Relaxed structures: Ti3AuN

Biaxial strain was applied to Ti3AuN in the (001) plane. Positive strain is tensile. Indices refer to the conventional cell of the ordered crystal (Pm-3m). The atoms and the rest of the lattice relaxed, so that the only stress is the imposed one.

Ti3AuN (Pm-3m), spin-polarized, relaxed in LDA (VASP):
{"group": "Pm-3m", "cell": {"a": 4.059}, "sites": [["Au", "1a", 0, 0, 0], ["N", "1b", 0.5, 0.5, 0.5], ["Ti", "3c", 0, 0.5, 0.5]]}

Ti3AuN (Pm-3m), spin-polarized, relaxed in r2SCAN+D3(BJ)-ATM (our DFT code):
{"group": "Pm-3m", "cell": {"a": 4.105}, "sites": [["Au", "1a", 0, 0, 0], ["N", "1b", 0.5, 0.5, 0.5], ["Ti", "3c", 0, 0.5, 0.5]]}

Ti3AuN (Pm-3m), spin-polarized, relaxed in MS1 (VASP):
{"group": "Pm-3m", "cell": {"a": 4.119}, "sites": [["Au", "1a", 0, 0, 0], ["N", "1b", 0.5, 0.5, 0.5], ["Ti", "3c", 0, 0.5, 0.5]]}

Ti3AuN (Pm-3m), spin-polarized, relaxed in HSE06 (our DFT code):
{"group": "Pm-3m", "cell": {"a": 4.099}, "sites": [["Au", "1a", 0, 0, 0], ["N", "1b", 0.5, 0.5, 0.5], ["Ti", "3c", 0, 0.5, 0.5]]}

Ti3AuN (Pm-3m), spin-polarized, relaxed in HISS (our DFT code) (doubtful):
{"group": "Pm-3m", "cell": {"a": 4.1}, "sites": [["Au", "1a", 0, 0, 0], ["N", "1b", 0.5, 0.5, 0.5], ["Ti", "3c", 0, 0.5, 0.5]]}

Ti3AuN (Pm-3m), +1% biaxial strain in the (001) plane, spin-polarized, relaxed in r2SCAN (our DFT code):
{"group": "P4/mmm", "cell": {"a": 4.158, "c": 4.07}, "sites": [["Au", "1a", 0, 0, 0], ["N", "1d", 0.5, 0.5, 0.5], ["Ti", "1c", 0.5, 0.5, 0], ["Ti", "2e", 0, 0.5, 0.5]]}

Ti3AuN (Pm-3m), +1% biaxial strain in the (001) plane, spin-polarized, relaxed in PBEsol (our DFT code):
{"group": "P4/mmm", "cell": {"a": 4.128, "c": 4.055}, "sites": [["Au", "1a", 0, 0, 0], ["N", "1d", 0.5, 0.5, 0.5], ["Ti", "1c", 0.5, 0.5, 0], ["Ti", "2e", 0, 0.5, 0.5]]}

Ti3AuN (Pm-3m), +1% biaxial strain in the (001) plane, spin-polarized, relaxed in r2SCAN+D3(BJ)-ATM (our DFT code):
{"group": "P4/mmm", "cell": {"a": 4.146, "c": 4.061}, "sites": [["Au", "1a", 0, 0, 0], ["N", "1d", 0.5, 0.5, 0.5], ["Ti", "1c", 0.5, 0.5, 0], ["Ti", "2e", 0, 0.5, 0.5]]}

Ti3AuN (Pm-3m), +1% biaxial strain in the (001) plane, spin-polarized, relaxed in MS1 (VASP):
{"group": "P4/mmm", "cell": {"a": 4.16, "c": 4.069}, "sites": [["Au", "1a", 0, 0, 0], ["N", "1d", 0.5, 0.5, 0.5], ["Ti", "1c", 0.5, 0.5, 0], ["Ti", "2e", 0, 0.5, 0.5]]}

Ti3AuN (Pm-3m), +1% biaxial strain in the (001) plane, spin-polarized, relaxed in HSE06 (our DFT code):
{"group": "P4/mmm", "cell": {"a": 4.14, "c": 4.044}, "sites": [["Au", "1a", 0, 0, 0], ["N", "1d", 0.5, 0.5, 0.5], ["Ti", "1c", 0.5, 0.5, 0], ["Ti", "2e", 0, 0.5, 0.5]]}

Ti3AuN (Pm-3m), +1% biaxial strain in the (001) plane, spin-polarized, relaxed in HISS (our DFT code):
{"group": "P4/mmm", "cell": {"a": 4.141, "c": 4.037}, "sites": [["Au", "1a", 0, 0, 0], ["N", "1d", 0.5, 0.5, 0.5], ["Ti", "1c", 0.5, 0.5, 0], ["Ti", "2e", 0, 0.5, 0.5]]}

Ti3AuN (Pm-3m), +2% biaxial strain in the (001) plane, spin-polarized, relaxed in r2SCAN (our DFT code):
{"group": "P4/mmm", "cell": {"a": 4.199, "c": 4.045}, "sites": [["Au", "1a", 0, 0, 0], ["N", "1d", 0.5, 0.5, 0.5], ["Ti", "1c", 0.5, 0.5, 0], ["Ti", "2e", 0, 0.5, 0.5]]}

Ti3AuN (Pm-3m), +2% biaxial strain in the (001) plane, spin-polarized, relaxed in PBEsol (our DFT code):
{"group": "P4/mmm", "cell": {"a": 4.169, "c": 4.028}, "sites": [["Au", "1a", 0, 0, 0], ["N", "1d", 0.5, 0.5, 0.5], ["Ti", "1c", 0.5, 0.5, 0], ["Ti", "2e", 0, 0.5, 0.5]]}

Ti3AuN (Pm-3m), +2% biaxial strain in the (001) plane, spin-polarized, relaxed in r2SCAN+D3(BJ)-ATM (our DFT code):
{"group": "P4/mmm", "cell": {"a": 4.187, "c": 4.035}, "sites": [["Au", "1a", 0, 0, 0], ["N", "1d", 0.5, 0.5, 0.5], ["Ti", "1c", 0.5, 0.5, 0], ["Ti", "2e", 0, 0.5, 0.5]]}

Ti3AuN (Pm-3m), +2% biaxial strain in the (001) plane, spin-polarized, relaxed in MS1 (VASP):
{"group": "P4/mmm", "cell": {"a": 4.201, "c": 4.045}, "sites": [["Au", "1a", 0, 0, 0], ["N", "1d", 0.5, 0.5, 0.5], ["Ti", "1c", 0.5, 0.5, 0], ["Ti", "2e", 0, 0.5, 0.5]]}

Ti3AuN (Pm-3m), +2% biaxial strain in the (001) plane, spin-polarized, relaxed in HSE06 (our DFT code):
{"group": "P4/mmm", "cell": {"a": 4.181, "c": 4.022}, "sites": [["Au", "1a", 0, 0, 0], ["N", "1d", 0.5, 0.5, 0.5], ["Ti", "1c", 0.5, 0.5, 0], ["Ti", "2e", 0, 0.5, 0.5]]}

Ti3AuN (Pm-3m), +2% biaxial strain in the (001) plane, spin-polarized, relaxed in HISS (our DFT code):
{"group": "P4/mmm", "cell": {"a": 4.182, "c": 4.016}, "sites": [["Au", "1a", 0, 0, 0], ["N", "1d", 0.5, 0.5, 0.5], ["Ti", "1c", 0.5, 0.5, 0], ["Ti", "2e", 0, 0.5, 0.5]]}

Ti3AuN (Pm-3m), +3% biaxial strain in the (001) plane, spin-polarized, relaxed in r2SCAN (our DFT code):
{"group": "P4/mmm", "cell": {"a": 4.24, "c": 4.023}, "sites": [["Au", "1a", 0, 0, 0], ["N", "1d", 0.5, 0.5, 0.5], ["Ti", "1c", 0.5, 0.5, 0], ["Ti", "2e", 0, 0.5, 0.5]]}

Ti3AuN (Pm-3m), +3% biaxial strain in the (001) plane, spin-polarized, relaxed in PBEsol (our DFT code):
{"group": "P4/mmm", "cell": {"a": 4.21, "c": 4.004}, "sites": [["Au", "1a", 0, 0, 0], ["N", "1d", 0.5, 0.5, 0.5], ["Ti", "1c", 0.5, 0.5, 0], ["Ti", "2e", 0, 0.5, 0.5]]}

Ti3AuN (Pm-3m), +3% biaxial strain in the (001) plane, spin-polarized, relaxed in LDA (VASP) (doubtful):
{"group": "P4/mmm", "cell": {"a": 4.181, "c": 3.977}, "sites": [["Au", "1a", 0, 0, 0], ["N", "1d", 0.5, 0.5, 0.5], ["Ti", "1c", 0.5, 0.5, 0], ["Ti", "2e", 0, 0.5, 0.5]]}

Ti3AuN (Pm-3m), +3% biaxial strain in the (001) plane, spin-polarized, relaxed in r2SCAN+D3(BJ)-ATM (our DFT code):
{"group": "P4/mmm", "cell": {"a": 4.229, "c": 4.013}, "sites": [["Au", "1a", 0, 0, 0], ["N", "1d", 0.5, 0.5, 0.5], ["Ti", "1c", 0.5, 0.5, 0], ["Ti", "2e", 0, 0.5, 0.5]]}

Ti3AuN (Pm-3m), +3% biaxial strain in the (001) plane, spin-polarized, relaxed in MS1 (VASP):
{"group": "P4/mmm", "cell": {"a": 4.242, "c": 4.024}, "sites": [["Au", "1a", 0, 0, 0], ["N", "1d", 0.5, 0.5, 0.5], ["Ti", "1c", 0.5, 0.5, 0], ["Ti", "2e", 0, 0.5, 0.5]]}

Ti3AuN (Pm-3m), +3% biaxial strain in the (001) plane, spin-polarized, relaxed in HSE06 (our DFT code):
{"group": "P4/mmm", "cell": {"a": 4.222, "c": 4.003}, "sites": [["Au", "1a", 0, 0, 0], ["N", "1d", 0.5, 0.5, 0.5], ["Ti", "1c", 0.5, 0.5, 0], ["Ti", "2e", 0, 0.5, 0.5]]}

Ti3AuN (Pm-3m), +3% biaxial strain in the (001) plane, spin-polarized, relaxed in HISS (our DFT code) (doubtful):
{"group": "P4/mmm", "cell": {"a": 4.223, "c": 3.981}, "sites": [["Au", "1a", 0, 0, 0], ["N", "1d", 0.5, 0.5, 0.5], ["Ti", "1c", 0.5, 0.5, 0], ["Ti", "2e", 0, 0.5, 0.5]]}

Ti3AuN (Pm-3m), +3% biaxial strain in the (001) plane, other dimensions held, spin-polarized, relaxed in r2SCAN (our DFT code):
{"group": "P4/mmm", "cell": {"a": 4.24, "c": 4.116}, "sites": [["Au", "1a", 0, 0, 0], ["N", "1d", 0.5, 0.5, 0.5], ["Ti", "1c", 0.5, 0.5, 0], ["Ti", "2e", 0, 0.5, 0.5]]}

Ti3AuN (Pm-3m), +3% biaxial strain in the (001) plane, other dimensions held, spin-polarized, relaxed in PBEsol (our DFT code):
{"group": "P4/mmm", "cell": {"a": 4.21, "c": 4.088}, "sites": [["Au", "1a", 0, 0, 0], ["N", "1d", 0.5, 0.5, 0.5], ["Ti", "1c", 0.5, 0.5, 0], ["Ti", "2e", 0, 0.5, 0.5]]}

Ti3AuN (Pm-3m), +3% biaxial strain in the (001) plane, other dimensions held, spin-polarized, relaxed in r2SCAN+D3(BJ)-ATM (our DFT code):
{"group": "P4/mmm", "cell": {"a": 4.229, "c": 4.105}, "sites": [["Au", "1a", 0, 0, 0], ["N", "1d", 0.5, 0.5, 0.5], ["Ti", "1c", 0.5, 0.5, 0], ["Ti", "2e", 0, 0.5, 0.5]]}

Ti3AuN (Pm-3m), +3% biaxial strain in the (001) plane, other dimensions held, spin-polarized, relaxed in MS1 (VASP):
{"group": "P4/mmm", "cell": {"a": 4.242, "c": 4.119}, "sites": [["Au", "1a", 0, 0, 0], ["N", "1d", 0.5, 0.5, 0.5], ["Ti", "1c", 0.5, 0.5, 0], ["Ti", "2e", 0, 0.5, 0.5]]}

Ti3AuN (Pm-3m), +3% biaxial strain in the (001) plane, other dimensions held, spin-polarized, relaxed in HSE06 (our DFT code):
{"group": "P4/mmm", "cell": {"a": 4.222, "c": 4.099}, "sites": [["Au", "1a", 0, 0, 0], ["N", "1d", 0.5, 0.5, 0.5], ["Ti", "1c", 0.5, 0.5, 0], ["Ti", "2e", 0, 0.5, 0.5]]}

Ti3AuN (Pm-3m), +3% biaxial strain in the (001) plane, other dimensions held, spin-polarized, relaxed in HISS (our DFT code) (doubtful):
{"group": "P4/mmm", "cell": {"a": 4.223, "c": 4.1}, "sites": [["Au", "1a", 0, 0, 0], ["N", "1d", 0.5, 0.5, 0.5], ["Ti", "1c", 0.5, 0.5, 0], ["Ti", "2e", 0, 0.5, 0.5]]}
